KPb2PCl2 (P-6m2)

The formula and the starting structure were drawn at random, so another structure may well be more stable.

VASP relaxed the cell in PBEsol, with PBE PAW potentials (P, Cl, K_sv, Pb_d), a 450 eV cutoff, Gaussian smearing of 0.02 eV. That geometry also served for G0W0@LDA (ABINIT). A copy was also relaxed with the machine-learned potential PET-MAD-S 1.6 and r2SCAN (VASP).

Computing times, on virtual CPUs of a shared server
Method | k-points | One run
PBEsol (VASP) | 8×8×3 | not given
r2SCAN (VASP) | 8×8×3 | not given
r2SCAN0 (VASP) | 4×4×2 | not given
G0W0@LDA (ABINIT) | 4×4×1 | 16 min on 6 CPUs
PET-MAD-S 1.6 | n/a | under 1 s on 1 CPU
One run is the wall time to compute the 6-atom cell from scratch, at fixed geometry with those k-points, plus any analysis of its bands, orbitals and charges, which differs between methods.

The G0W0@LDA k-mesh misses a band edge, which was reached by a step of 0.56 eV along the PBEsol bands. Spin-orbit coupling is left out of the properties listed below, though the crystal holds Pb. The formation energy's elemental references include orthorhombic P.

Hexagonal, P-6m2 (No. 187), with a = 4.107 Å, c = 11.560 Å
P 1e (2/3, 1/3, 0)
Cl 2h (1/3, 2/3, 0.3309)
K 1b (0, 0, 1/2)
Pb 2g (0, 0, 0.1461)

K has 6 Cl at 3.07 Å.

Property | PBEsol | G0W0@LDA | PET-MAD-S 1.6 | r2SCAN
Band gap (eV) | 0.25 | 0.84 | n/a | 0.49
Formation energy (eV/atom) | −0.904 | n/a | −1.090 | −1.075
Volume per atom (Å³) | 28.15 | n/a | 28.95 | 28.95
Bulk modulus (GPa) | 35 | n/a | 33 | 35
Harmonic-mean electron mass (m_e) | n/a | n/a | n/a | 0.572
Harmonic-mean hole mass (m_e) | n/a | n/a | n/a | 0.62
Shear modulus (GPa) | 15 | n/a | 14 | 16

The hybrid r2SCAN0 in the program VASP disagrees on the band gap, giving 1.37 eV.

At 0 K, PBEsol finds no imaginary vibration at the zone centre.